Relaxed structures: Pnma PtGe(001) on P4/mbm V3B2(100)

4 cells of PtGe(001) on 5 of V3B2(100), with [100] along [010]; the film is strained by +1.1% and −1.0% in the plane and +0.2% along its normal. The learned potential PET-MAD placed the film on the substrate, for up to three pairs of terminations. DFT then relaxed up to 6 Å on each side of the interface, with the rest of the substrate held and the rest of the film rigid, and the same atoms of each slab alone.

The interface (40 B, 32 Ge, 32 Pt and 60 V atoms), relaxed in r2SCAN+rVV10:
164
Lattice="0 5.6981 0 -15.0126 0 0 0 0 35.84" pbc="T T F"
V -13.511 0.887 6.678
V -10.508 0.887 6.678
V -7.506 0.887 6.678
V -4.503 0.887 6.678
V -1.501 0.887 6.678
B -12.01 5.132 7.047
B -9.008 5.132 7.047
B -6.005 5.132 7.047
B -3.003 5.132 7.047
B 0 5.132 7.047
V -12.009 2.876 7.431
V -9.006 2.876 7.431
V -6.004 2.876 7.431
V -3.001 2.876 7.431
V 0.001 2.876 7.431
B -12.01 0.696 8.224
B -9.007 0.696 8.224
B -6.005 0.696 8.224
B -3.002 0.696 8.224
B 0.001 0.696 8.224
V -13.511 4.691 8.592
V -10.508 4.691 8.592
V -7.506 4.691 8.592
V -4.503 4.691 8.592
V -1.501 4.691 8.592
V -13.511 1.856 9.381
V -10.508 1.856 9.381
V -7.505 1.856 9.381
V -4.503 1.856 9.381
V -1.5 1.856 9.381
B -12.01 3.481 9.741
B -9.008 3.481 9.741
B -6.005 3.481 9.741
B -3.002 3.481 9.741
B 0 3.481 9.741
V -12.01 0.006 10.415
V -9.007 0.006 10.415
V -6.005 0.006 10.415
V -3.002 0.006 10.415
V 0 0.006 10.415
B -12.01 2.221 11.022
B -9.007 2.221 11.022
B -6.005 2.221 11.022
B -3.002 2.221 11.022
B 0 2.221 11.022
V -13.511 3.864 11.403
V -10.508 3.864 11.403
V -7.506 3.864 11.403
V -4.503 3.864 11.403
V -1.501 3.864 11.403
V -13.505 1.019 12.247
V -10.515 1.019 12.247
V -7.512 1.014 12.229
V -4.503 1.011 12.228
V -1.495 1.014 12.229
B -15.006 5.065 12.614
B -12.01 5.068 12.624
B -9.013 5.065 12.614
B -6.004 5.065 12.611
B -3.003 5.065 12.611
V -6.005 2.85 13.213
V -3.002 2.85 13.213
V -14.996 2.856 13.232
V -9.023 2.856 13.232
V -12.01 2.859 13.262
B -14.993 0.633 13.878
B -12.01 0.641 13.908
B -9.027 0.633 13.878
B -6.013 0.611 13.883
B -2.994 0.611 13.883
V -7.511 4.699 14.248
V -4.504 4.702 14.249
V -1.496 4.699 14.248
V -13.506 4.694 14.272
V -10.514 4.694 14.272
V -7.517 1.84 15.005
V -4.504 1.806 15.009
V -1.49 1.84 15.005
V -13.506 1.854 15.124
V -10.514 1.854 15.124
B -15.004 3.525 15.431
B -9.016 3.525 15.431
B -5.994 3.528 15.38
B -3.014 3.528 15.38
B -12.01 3.539 15.506
V -12.01 0.018 16.137
V -8.915 0 16.092
V -0.093 0 16.092
V -5.981 5.692 16.247
V -3.026 5.692 16.247
B -6.019 2.231 16.48
B -2.989 2.231 16.48
B -8.939 2.285 16.653
B -0.069 2.285 16.652
B -12.01 2.328 16.772
V -7.47 3.797 16.943
V -1.537 3.797 16.942
V -4.504 3.686 16.998
V -13.563 3.933 17.088
V -10.457 3.933 17.088
Ge -13.697 1.037 17.796
Ge -10.325 1.038 17.796
Ge -6.345 1.587 18.378
Ge -2.666 1.587 18.378
Pt -8.079 5.461 18.801
Pt -4.506 5.481 18.791
Pt -0.934 5.461 18.8
Pt -12.011 5.302 18.944
Pt -8.756 2.563 18.999
Pt -0.252 2.563 18.998
Pt -12.011 2.51 19.12
Pt -4.505 2.678 19.7
Ge -13.992 4.435 20.087
Ge -10.032 4.434 20.088
Ge -6.352 4.375 20.144
Ge -2.66 4.375 20.144
Ge -8.271 1.029 21.101
Ge -0.741 1.03 21.101
Ge -12.012 0.87 21.157
Ge -4.506 0.78 21.253
Pt -13.829 2.63 21.762
Pt -10.196 2.629 21.763
Pt -6.376 2.642 21.941
Pt -2.637 2.642 21.941
Pt -13.927 5.521 22.527
Pt -10.098 5.52 22.527
Pt -6.444 5.504 22.535
Pt -2.567 5.504 22.535
Ge -8.302 3.725 23.146
Ge -0.71 3.725 23.146
Ge -12.013 3.774 23.134
Ge -4.506 3.772 23.19
Ge -13.889 1.577 24.263
Ge -10.135 1.577 24.263
Ge -6.382 1.577 24.263
Ge -2.629 1.577 24.263
Pt -12.013 5.523 24.91
Pt -8.259 5.523 24.91
Pt -4.506 5.523 24.91
Pt -0.753 5.523 24.91
Pt -12.016 2.674 25.553
Pt -8.263 2.674 25.553
Pt -4.509 2.674 25.553
Pt -0.756 2.674 25.553
Ge -13.89 4.39 26.197
Ge -10.137 4.39 26.197
Ge -6.384 4.39 26.197
Ge -2.631 4.39 26.197
Ge -12.014 0.951 27.379
Ge -8.261 0.951 27.379
Ge -4.508 0.951 27.379
Ge -0.755 0.951 27.379
Pt -13.895 2.641 27.995
Pt -10.141 2.641 27.995
Pt -6.388 2.641 27.995
Pt -2.635 2.641 27.995
Pt -13.892 5.435 28.459
Pt -10.139 5.435 28.459
Pt -6.386 5.435 28.459
Pt -2.633 5.435 28.459
Ge -12.011 3.79 29.215
Ge -8.258 3.79 29.215
Ge -4.505 3.79 29.215
Ge -0.751 3.79 29.215

The strained slab of Pnma PtGe(001) alone (32 Ge and 32 Pt atoms), relaxed in r2SCAN+rVV10:
64
Lattice="0 5.6981 0 -15.0126 0 0 0 0 25.6" pbc="T T F"
Ge -10.143 1.51 7.127
Ge -2.636 1.508 7.126
Ge -13.897 0.971 7.24
Ge -6.39 0.971 7.24
Pt -11.71 5.497 8.213
Pt -8.575 5.498 8.213
Pt -4.204 5.497 8.213
Pt -1.069 5.497 8.213
Pt -12.369 2.555 8.508
Pt -7.917 2.555 8.509
Pt -4.863 2.555 8.509
Pt -0.411 2.555 8.51
Ge -10.143 3.709 8.806
Ge -2.637 3.708 8.804
Ge -13.896 4.47 9.15
Ge -6.39 4.47 9.15
Ge -11.976 0.934 10.39
Ge -8.308 0.933 10.39
Ge -4.469 0.933 10.39
Ge -0.802 0.933 10.39
Pt -13.896 2.641 11.058
Pt -6.389 2.641 11.058
Pt -10.142 2.698 11.082
Pt -2.636 2.698 11.082
Pt -13.894 5.515 11.636
Pt -6.388 5.515 11.635
Pt -10.142 5.546 11.721
Pt -2.635 5.546 11.721
Ge -12.027 3.784 12.311
Ge -8.257 3.784 12.311
Ge -4.521 3.784 12.311
Ge -0.751 3.784 12.311
Ge -13.894 1.586 13.434
Ge -10.141 1.586 13.434
Ge -6.388 1.586 13.434
Ge -2.635 1.586 13.434
Pt -12.018 5.532 14.081
Pt -8.265 5.532 14.081
Pt -4.512 5.532 14.081
Pt -0.759 5.532 14.081
Pt -12.021 2.682 14.724
Pt -8.268 2.682 14.724
Pt -4.515 2.682 14.724
Pt -0.762 2.682 14.724
Ge -13.896 4.398 15.368
Ge -10.143 4.398 15.368
Ge -6.389 4.398 15.368
Ge -2.636 4.398 15.368
Ge -12.02 0.959 16.55
Ge -8.267 0.959 16.55
Ge -4.514 0.959 16.55
Ge -0.76 0.959 16.55
Pt -13.9 2.649 17.166
Pt -10.147 2.649 17.166
Pt -6.394 2.649 17.166
Pt -2.641 2.649 17.166
Pt -13.898 5.444 17.63
Pt -10.145 5.444 17.63
Pt -6.391 5.444 17.63
Pt -2.638 5.444 17.63
Ge -12.016 3.799 18.386
Ge -8.263 3.799 18.386
Ge -4.51 3.799 18.386
Ge -0.757 3.799 18.386

The interface (40 B, 32 Ge, 32 Pt and 60 V atoms), relaxed in r2SCAN+rVV10:
164
Lattice="0 5.6981 0 -15.0126 0 0 0 0 35.84" pbc="T T F"
B -12.01 2.272 6.625
B -9.008 2.272 6.625
B -6.005 2.272 6.625
B -3.003 2.272 6.625
B 0 2.272 6.625
V -13.512 3.751 6.849
V -10.51 3.751 6.849
V -7.507 3.751 6.849
V -4.505 3.751 6.849
V -1.502 3.751 6.849
V -13.513 0.983 7.544
V -10.51 0.983 7.544
V -7.508 0.983 7.544
V -4.505 0.983 7.544
V -1.503 0.983 7.544
B -12.009 5.019 7.966
B -9.007 5.019 7.966
B -6.004 5.019 7.966
B -3.002 5.019 7.966
B 0.001 5.019 7.966
V -12.01 2.848 8.658
V -9.007 2.848 8.658
V -6.005 2.848 8.658
V -3.002 2.848 8.658
V 0 2.848 8.658
B -12.011 0.637 9.194
B -9.008 0.637 9.194
B -6.006 0.637 9.194
B -3.003 0.637 9.194
B -0.001 0.637 9.194
V -13.511 4.699 9.642
V -10.508 4.699 9.642
V -7.506 4.699 9.642
V -4.503 4.699 9.642
V -1.501 4.699 9.642
V -13.511 1.827 10.439
V -10.509 1.827 10.439
V -7.506 1.827 10.439
V -4.504 1.827 10.439
V -1.501 1.827 10.439
B -12.01 3.487 10.828
B -9.007 3.487 10.828
B -6.005 3.487 10.828
B -3.002 3.487 10.828
B 0 3.487 10.828
V -12.01 0.004 11.447
V -9.007 0.004 11.447
V -6.005 0.004 11.447
V -3.002 0.004 11.447
V 0 0.004 11.447
B -12.009 2.217 12.084
B -9.007 2.217 12.084
B -6.002 2.212 12.085
B -3.001 2.212 12.095
B -0.001 2.212 12.085
V -13.509 3.865 12.464
V -10.508 3.869 12.468
V -7.506 3.865 12.464
V -4.5 3.854 12.469
V -1.502 3.854 12.469
V -13.508 1.01 13.264
V -10.507 1.024 13.27
V -7.506 1.01 13.264
V -4.498 0.992 13.282
V -1.503 0.993 13.281
B -3.001 5.039 13.674
B -12 5.078 13.659
B -9.014 5.078 13.658
B -6 5.052 13.654
B -0.001 5.053 13.656
V -12.001 2.838 14.286
V -9.012 2.837 14.285
V -5.998 2.808 14.287
V -3 2.804 14.322
V -0.002 2.811 14.287
B -15.011 0.625 14.939
B -6.001 0.622 14.937
B -3.001 0.616 14.959
B -12.001 0.657 14.969
B -9.01 0.656 14.967
V -13.517 4.721 15.283
V -7.495 4.719 15.281
V -4.498 4.676 15.325
V -1.502 4.679 15.33
V -10.505 4.76 15.295
V -13.491 1.821 16.061
V -7.52 1.817 16.057
V -4.532 1.769 16.13
V -1.468 1.774 16.121
V -10.505 1.852 16.125
B -14.942 3.487 16.342
B -6.068 3.485 16.341
B -11.983 3.603 16.32
B -9.028 3.601 16.319
B -2.998 3.453 16.412
V -6.127 5.647 17.123
V -14.876 5.655 17.129
V -3.011 5.657 17.132
V -12.041 5.671 17.329
V -8.969 5.671 17.318
Ge -4.684 3.729 17.933
Ge -1.294 3.732 17.931
Ge -12.256 3.239 18.279
Ge -8.702 3.242 18.275
Pt -2.964 1.94 18.737
Pt -6.827 1.745 18.843
Pt -10.48 1.556 18.928
Pt -14.098 1.714 18.863
Pt -14.187 4.652 19.516
Pt -6.777 4.668 19.515
Pt -10.478 4.545 19.634
Pt -2.961 4.794 19.637
Ge -4.848 0.727 20.081
Ge -1.083 0.731 20.093
Ge -12.368 0.582 20.242
Ge -8.572 0.602 20.229
Ge -14.252 2.841 21.227
Ge -6.688 2.848 21.222
Ge -2.965 2.851 21.206
Ge -10.47 2.741 21.297
Pt -1.091 4.647 21.914
Pt -4.84 4.654 21.906
Pt -12.348 4.54 21.982
Pt -8.593 4.55 21.974
Pt -12.385 1.718 22.605
Pt -8.55 1.725 22.601
Pt -4.825 1.795 22.566
Pt -1.104 1.789 22.567
Ge -14.242 5.666 23.239
Ge -10.468 5.668 23.248
Ge -6.699 5.67 23.238
Ge -2.966 5.69 23.226
Ge -12.346 3.51 24.331
Ge -8.593 3.51 24.331
Ge -4.84 3.51 24.331
Ge -1.087 3.51 24.331
Pt -14.223 1.759 24.978
Pt -10.47 1.759 24.978
Pt -6.717 1.759 24.978
Pt -2.964 1.759 24.978
Pt -14.226 4.607 25.62
Pt -10.473 4.607 25.62
Pt -6.72 4.607 25.62
Pt -2.967 4.607 25.62
Ge -12.348 0.625 26.264
Ge -8.595 0.625 26.264
Ge -4.842 0.625 26.264
Ge -1.088 0.625 26.264
Ge -14.225 2.884 27.447
Ge -10.472 2.884 27.447
Ge -6.719 2.884 27.447
Ge -2.966 2.884 27.447
Pt -12.352 4.574 28.063
Pt -8.599 4.574 28.063
Pt -4.846 4.574 28.063
Pt -1.093 4.574 28.063
Pt -12.35 1.67 28.526
Pt -8.597 1.67 28.526
Pt -4.843 1.67 28.526
Pt -1.09 1.67 28.526
Ge -14.222 0.026 29.282
Ge -10.468 0.026 29.282
Ge -6.715 0.026 29.282
Ge -2.962 0.026 29.282

The interface (40 B, 32 Ge, 32 Pt and 60 V atoms), relaxed in r2SCAN+rVV10:
164
Lattice="0 5.6981 0 -15.0126 0 0 0 0 35.84" pbc="T T F"
V -12.009 0.188 6.584
V -9.007 0.188 6.584
V -6.004 0.188 6.584
V -3.002 0.188 6.584
V 0.001 0.188 6.584
B -12.012 2.226 7.273
B -9.009 2.226 7.273
B -6.007 2.226 7.273
B -3.004 2.226 7.273
B -0.002 2.226 7.273
V -13.513 3.823 7.554
V -10.51 3.823 7.554
V -7.507 3.823 7.554
V -4.505 3.823 7.554
V -1.502 3.823 7.554
V -13.512 0.963 8.316
V -10.509 0.963 8.316
V -7.507 0.963 8.316
V -4.504 0.963 8.316
V -1.502 0.963 8.316
B -12.011 5.029 8.683
B -9.008 5.029 8.683
B -6.006 5.029 8.683
B -3.003 5.029 8.683
B -0.001 5.029 8.683
V -12.01 2.857 9.366
V -9.008 2.857 9.366
V -6.005 2.857 9.366
V -3.002 2.857 9.366
V 0 2.857 9.366
B -12.01 0.626 9.985
B -9.008 0.626 9.985
B -6.005 0.626 9.985
B -3.003 0.626 9.985
B 0 0.626 9.985
V -13.511 4.685 10.375
V -10.508 4.685 10.375
V -7.506 4.685 10.375
V -4.503 4.685 10.375
V -1.501 4.685 10.375
V -13.511 1.834 11.187
V -10.509 1.834 11.187
V -7.506 1.834 11.187
V -4.504 1.834 11.187
V -1.501 1.834 11.187
B -12.011 3.483 11.564
B -9.008 3.483 11.564
B -6.006 3.483 11.564
B -3.003 3.483 11.564
B -0.001 3.483 11.564
V -15.004 5.691 12.215
V -12.01 5.694 12.227
V -9.016 5.69 12.215
V -6.013 5.69 12.179
V -2.995 5.69 12.179
B -15.005 2.221 12.838
B -9.015 2.221 12.837
B -6.012 2.216 12.804
B -2.996 2.217 12.805
B -12.01 2.225 12.855
V -13.511 3.877 13.242
V -10.508 3.878 13.243
V -7.511 3.871 13.209
V -4.505 3.868 13.189
V -1.496 3.871 13.208
V -7.505 1.012 14.009
V -4.504 1.014 13.964
V -1.502 1.013 14.009
V -13.514 1.018 14.058
V -10.505 1.018 14.058
B -6.009 5.062 14.369
B -2.998 5.063 14.368
B -12.01 5.068 14.484
B -8.99 5.068 14.465
B -0.017 5.067 14.462
V -5.986 2.817 14.992
V -3.02 2.819 14.993
V -8.974 2.846 15.068
V -0.033 2.846 15.072
V -12.008 2.854 15.12
B -5.999 0.653 15.599
B -3.007 0.654 15.598
B -12.011 0.676 15.705
B -8.976 0.67 15.698
B -0.031 0.668 15.697
V -4.503 4.748 15.907
V -7.419 4.679 16.034
V -1.587 4.679 16.025
V -13.551 4.694 16.095
V -10.469 4.696 16.093
V -4.501 1.638 16.865
V -13.579 1.867 16.87
V -10.439 1.869 16.868
V -7.352 1.877 16.863
V -1.655 1.875 16.867
B -5.817 3.437 17.013
B -3.189 3.445 17.018
B -8.907 3.479 17.151
B -0.106 3.478 17.163
B -12.007 3.484 17.265
Ge -12.003 0.116 17.953
Ge -8.552 5.682 18.021
Ge -0.408 5.695 17.989
Ge -4.492 5.246 18.318
Pt -13.699 3.794 18.787
Pt -10.303 3.797 18.787
Pt -6.594 3.853 18.891
Pt -2.336 3.879 18.86
Pt -6.24 1.074 19.387
Pt -2.803 1.112 19.359
Pt -13.811 0.942 19.622
Pt -10.187 0.941 19.617
Ge -8.37 2.668 20.117
Ge -0.62 2.66 20.125
Ge -4.502 2.827 20.095
Ge -11.999 2.695 20.26
Ge -6.42 4.98 21.194
Ge -2.563 4.995 21.163
Ge -13.868 4.815 21.253
Ge -10.133 4.817 21.253
Pt -8.243 0.986 21.927
Pt -4.502 1.008 21.901
Pt -0.747 0.98 21.931
Pt -11.999 0.909 21.968
Pt -4.478 3.89 22.507
Pt -11.999 3.781 22.637
Pt -8.25 3.837 22.606
Pt -0.742 3.834 22.603
Ge -6.359 2.092 23.201
Ge -2.632 2.088 23.2
Ge -13.879 2.045 23.251
Ge -10.12 2.043 23.251
Ge -11.999 5.596 24.326
Ge -8.245 5.596 24.326
Ge -4.492 5.596 24.326
Ge -0.739 5.596 24.326
Pt -13.876 3.844 24.974
Pt -10.123 3.844 24.974
Pt -6.37 3.844 24.974
Pt -2.616 3.844 24.974
Pt -13.879 0.995 25.616
Pt -10.126 0.995 25.616
Pt -6.373 0.995 25.616
Pt -2.619 0.995 25.616
Ge -12 2.711 26.26
Ge -8.247 2.711 26.26
Ge -4.494 2.711 26.26
Ge -0.741 2.711 26.26
Ge -13.878 4.97 27.442
Ge -10.124 4.97 27.442
Ge -6.371 4.97 27.442
Ge -2.618 4.97 27.442
Pt -12.005 0.962 28.058
Pt -8.251 0.962 28.058
Pt -4.498 0.962 28.058
Pt -0.745 0.962 28.058
Pt -12.002 3.756 28.522
Pt -8.249 3.756 28.522
Pt -4.496 3.756 28.522
Pt -0.743 3.756 28.522
Ge -13.874 2.111 29.278
Ge -10.121 2.111 29.278
Ge -6.368 2.111 29.278
Ge -2.615 2.111 29.278
